Relaxed structures: P63/mmc Ti3Al(10-10) on Cmc21 Al4CO4(010)

2 cells of Ti3Al(10-10) on 1 of Al4CO4(010), with [1-210] along [100]; the film is strained by −0.1% and −1.9% in the plane and +0.9% along its normal. The learned potential PET-MAD placed the film on the substrate, for up to three pairs of terminations. DFT then relaxed up to 6 Å on each side of the interface, with the rest of the substrate held and the rest of the film rigid, and the same atoms of each slab alone.

The slab of Cmc21 Al4CO4(010) alone (40 Al, 10 C and 40 O atoms), relaxed in r2SCAN+rVV10:
90
Lattice="5.7319 0 0 0 9.0732 0 0 0 34.56" pbc="T T F"
O 2.862 0.694 6.562
C 5.728 2.744 7.076
Al 1.529 1.727 7.341
Al 4.195 1.728 7.34
Al 2.863 8.577 8.016
O 2.862 2.646 8.171
O 1.36 0.247 8.443
O 4.367 0.248 8.442
Al 0.001 4.031 8.383
O 2.864 7.087 8.993
O 1.375 4.737 9.283
O 4.356 4.735 9.285
Al 5.729 9.025 9.451
Al 2.865 3.7 9.56
Al 1.549 6.362 10.067
Al 4.18 6.361 10.067
O 5.731 1.394 10.502
C 5.729 7.387 10.467
O 2.864 5.92 11.275
C 2.865 2.945 11.355
Al 1.32 1.898 11.647
Al 4.411 1.9 11.647
Al 0 8.337 12.167
O 1.462 0.299 12.471
O 4.27 0.299 12.471
O 0 2.708 12.534
Al 2.866 4.527 12.512
O 0 7.245 13.528
Al 2.866 9.064 13.55
O 1.462 4.835 13.591
O 4.27 4.835 13.591
Al 0 3.8 13.895
Al 1.311 6.432 14.432
Al 4.421 6.432 14.432
O 2.866 1.405 14.68
C 2.866 7.48 14.688
C 0 2.943 15.624
O 0 5.942 15.632
Al 1.555 1.895 15.88
Al 4.177 1.895 15.88
Al 2.866 8.337 16.417
O 1.404 0.299 16.721
O 4.327 0.299 16.721
O 2.866 2.708 16.784
Al 0 4.527 16.762
O 1.404 4.835 17.841
O 4.327 4.835 17.841
O 2.866 7.245 17.778
Al 0 9.064 17.8
Al 2.866 3.8 18.145
Al 1.555 6.432 18.682
Al 4.177 6.432 18.682
O 0 1.405 18.93
C 0 7.48 18.938
C 2.866 2.943 19.875
O 2.866 5.942 19.882
Al 1.311 1.895 20.13
Al 4.421 1.895 20.13
Al 0 8.337 20.667
O 1.462 0.299 20.971
O 4.27 0.299 20.971
O 0 2.708 21.034
Al 2.866 4.527 21.012
O 0 7.245 22.028
Al 2.866 9.064 22.05
O 1.462 4.835 22.091
O 4.27 4.835 22.091
Al 0 3.78 22.397
Al 1.317 6.433 22.916
Al 4.415 6.432 22.915
C 2.866 7.482 23.212
O 2.868 1.382 23.294
C 0.002 2.844 24.102
O 5.731 5.917 24.054
Al 1.556 1.824 24.509
Al 4.181 1.824 24.509
Al 2.869 8.24 25.01
Al 0.004 4.485 25.113
O 1.383 0.204 25.3
O 4.355 0.204 25.299
O 2.869 2.558 25.581
O 1.368 4.783 26.122
O 4.377 4.778 26.131
Al 0.003 8.558 26.184
O 2.871 7.16 26.379
Al 2.87 4.048 26.557
Al 1.541 6.257 27.226
Al 4.199 6.256 27.228
C 0.004 7.272 27.494
O 2.868 5.223 28.002

The strained slab of P63/mmc Ti3Al(10-10) alone (12 Al and 36 Ti atoms), relaxed in r2SCAN+rVV10:
48
Lattice="5.7319 0 0 0 9.0732 0 0 0 26.88" pbc="T T F"
Ti 1.346 4.136 6.859
Ti 4.38 4.136 6.86
Ti 1.346 8.673 6.86
Ti 4.38 8.673 6.86
Al 2.863 1.868 7.51
Al 2.863 6.405 7.51
Ti 5.729 1.868 7.718
Ti 5.729 6.404 7.717
Ti 2.863 4.136 9.157
Ti 2.863 8.673 9.157
Al 5.729 4.136 9.285
Al 5.729 8.673 9.285
Ti 1.404 1.867 10.085
Ti 4.322 1.869 10.085
Ti 1.404 6.404 10.085
Ti 4.322 6.405 10.085
Ti 1.407 4.133 11.781
Ti 4.319 4.14 11.781
Ti 1.407 8.67 11.781
Ti 4.319 8.676 11.781
Al 5.729 1.867 12.604
Al 5.729 6.403 12.604
Ti 2.862 1.869 12.656
Ti 2.862 6.406 12.656
Ti 5.73 4.136 14.227
Ti 5.73 8.673 14.227
Al 2.866 4.137 14.279
Al 2.866 8.674 14.279
Ti 1.449 1.874 15.105
Ti 4.272 1.863 15.103
Ti 1.449 6.411 15.105
Ti 4.272 6.399 15.103
Ti 1.45 4.14 16.796
Ti 4.282 4.136 16.798
Ti 1.45 8.676 16.796
Ti 4.282 8.673 16.798
Al 2.864 1.869 17.577
Al 2.864 6.405 17.577
Ti 5.73 1.872 17.68
Ti 5.73 6.409 17.68
Ti 2.865 4.133 19.176
Ti 2.865 8.67 19.176
Al 0 4.138 19.309
Al 0 8.674 19.309
Ti 1.496 1.869 19.996
Ti 4.235 1.87 19.996
Ti 1.496 6.405 19.996
Ti 4.235 6.407 19.996

The interface (52 Al, 10 C, 40 O and 36 Ti atoms), relaxed in r2SCAN+rVV10:
138
Lattice="5.7319 0 0 0 9.0732 0 0 0 50.4" pbc="T T F"
O 2.862 0.694 7.402
C 5.728 2.744 7.916
Al 1.529 1.727 8.181
Al 4.195 1.728 8.18
Al 2.863 8.577 8.857
O 2.862 2.646 9.011
Al 0.001 4.031 9.223
O 1.36 0.247 9.283
O 4.367 0.248 9.283
O 2.864 7.087 9.833
O 1.375 4.737 10.124
O 4.356 4.735 10.125
Al 5.729 9.025 10.292
Al 2.865 3.7 10.4
Al 1.549 6.362 10.908
Al 4.18 6.361 10.908
O 5.731 1.394 11.343
C 5.729 7.387 11.308
O 2.864 5.92 12.116
C 2.865 2.945 12.195
Al 1.32 1.898 12.487
Al 4.411 1.9 12.488
Al 0 8.337 13.008
O 1.462 0.299 13.311
O 4.27 0.299 13.311
O 0 2.708 13.375
Al 2.866 4.527 13.353
O 1.462 4.835 14.432
O 4.27 4.835 14.432
O 0 7.245 14.368
Al 2.866 9.064 14.39
Al 0 3.8 14.735
Al 1.311 6.432 15.273
Al 4.421 6.432 15.273
O 2.866 1.405 15.52
C 2.866 7.48 15.528
C 0 2.943 16.465
O 0 5.942 16.473
Al 1.555 1.895 16.721
Al 4.177 1.895 16.721
Al 2.866 8.337 17.258
O 1.404 0.299 17.561
O 4.327 0.299 17.561
O 2.866 2.708 17.625
Al 0 4.527 17.603
O 2.866 7.245 18.618
Al 0 9.064 18.64
O 1.404 4.835 18.682
O 4.327 4.835 18.682
Al 2.866 3.8 18.985
Al 1.555 6.432 19.523
Al 4.177 6.432 19.523
O 0 1.405 19.77
C 0 7.48 19.778
C 2.866 2.943 20.715
O 2.866 5.942 20.723
Al 1.311 1.895 20.97
Al 4.421 1.895 20.97
Al 0 8.337 21.508
O 1.462 0.299 21.811
O 4.27 0.299 21.811
O 0 2.708 21.875
Al 2.866 4.527 21.853
O 1.462 4.835 22.932
O 4.27 4.835 22.932
O 0 7.245 22.868
Al 2.866 9.064 22.89
Al 5.729 3.806 23.218
Al 1.325 6.439 23.772
Al 4.426 6.439 23.798
O 2.814 1.422 23.985
C 2.873 7.498 24.075
C 5.683 2.919 24.923
O 0.037 5.942 24.984
Al 1.506 1.887 25.199
Al 4.114 1.911 25.174
Al 2.831 8.374 25.825
O 1.329 0.325 26.074
O 4.277 0.371 26.078
O 2.81 2.72 26.083
Al 5.632 4.471 26.05
O 4.151 4.92 26.939
O 1.28 4.757 27.198
O 2.726 7.223 27.179
Al 5.651 0.281 27.265
Al 2.862 3.73 27.494
Al 1.208 6.472 27.683
Al 4.107 6.38 28.066
C 5.557 7.673 28.225
O 1.683 6.296 29.39
Ti 1.45 8.511 29.579
Ti 1.378 4.198 29.715
Al 4.379 8.756 29.654
Al 4.345 4.152 29.79
Ti 2.863 1.944 30.212
Ti 5.623 6.459 30.349
Ti 0.043 1.897 30.444
Ti 2.966 6.356 30.789
Ti 0.114 8.642 32.099
Ti 3.018 8.72 32.104
Ti 2.994 4.078 32.229
Ti 0.069 4.165 32.188
Al 4.421 1.858 32.939
Ti 1.511 1.873 33.014
Al 4.429 6.428 33.046
Ti 1.595 6.421 33.091
Ti 4.418 4.146 34.612
Ti 4.418 8.683 34.612
Al 1.554 4.147 34.664
Al 1.554 8.684 34.664
Ti 0.137 1.885 35.49
Ti 2.96 1.873 35.487
Ti 0.137 6.421 35.49
Ti 2.96 6.41 35.487
Ti 2.962 4.144 37.18
Ti 0.141 4.15 37.18
Ti 0.141 8.687 37.18
Ti 2.962 8.68 37.18
Al 1.551 1.877 38.004
Al 1.551 6.414 38.004
Ti 4.416 1.88 38.056
Ti 4.416 6.416 38.056
Ti 1.554 4.147 39.612
Ti 1.554 8.683 39.612
Al 4.418 4.148 39.663
Al 4.418 8.684 39.663
Ti 0.118 1.88 40.504
Ti 2.979 1.879 40.51
Ti 0.118 6.417 40.504
Ti 2.979 6.415 40.51
Ti 3.015 4.147 42.14
Ti 0.117 4.152 42.134
Ti 0.117 8.688 42.134
Ti 3.015 8.683 42.14
Ti 1.556 1.88 43.041
Al 4.424 1.881 42.972
Ti 1.556 6.417 43.041
Al 4.424 6.418 42.972

The strained slab of P63/mmc Ti3Al(10-10) alone (12 Al and 36 Ti atoms), relaxed in r2SCAN+rVV10:
48
Lattice="5.7319 0 0 0 9.0732 0 0 0 26.88" pbc="T T F"
Ti 1.549 4.165 6.709
Ti 1.549 8.702 6.709
Al 4.413 4.165 6.786
Al 4.413 8.702 6.786
Ti 0.127 1.897 7.613
Ti 2.969 1.897 7.61
Ti 0.127 6.433 7.612
Ti 2.968 6.434 7.61
Ti 0.107 4.164 9.297
Ti 2.985 4.165 9.296
Ti 0.107 8.7 9.297
Ti 2.985 8.701 9.296
Al 4.411 1.896 10.073
Al 4.411 6.432 10.073
Ti 1.544 1.896 10.174
Ti 1.544 6.433 10.174
Ti 4.413 4.164 11.721
Ti 4.413 8.7 11.721
Al 1.548 4.165 11.773
Al 1.548 8.701 11.773
Ti 0.132 1.902 12.599
Ti 2.955 1.89 12.596
Ti 0.132 6.438 12.599
Ti 2.955 6.427 12.596
Ti 0.136 4.167 14.289
Ti 2.956 4.161 14.289
Ti 0.136 8.704 14.289
Ti 2.956 8.698 14.289
Al 1.546 1.894 15.113
Al 1.546 6.431 15.113
Ti 4.411 1.897 15.165
Ti 4.411 6.434 15.165
Ti 1.549 4.164 16.721
Ti 1.549 8.7 16.721
Al 4.413 4.165 16.772
Al 4.413 8.701 16.772
Ti 0.113 1.897 17.613
Ti 2.974 1.896 17.619
Ti 0.113 6.434 17.613
Ti 2.974 6.432 17.619
Ti 0.111 4.169 19.243
Ti 3.01 4.164 19.249
Ti 0.111 8.706 19.243
Ti 3.01 8.701 19.249
Al 4.419 1.898 20.081
Al 4.419 6.435 20.081
Ti 1.551 1.897 20.151
Ti 1.551 6.434 20.151
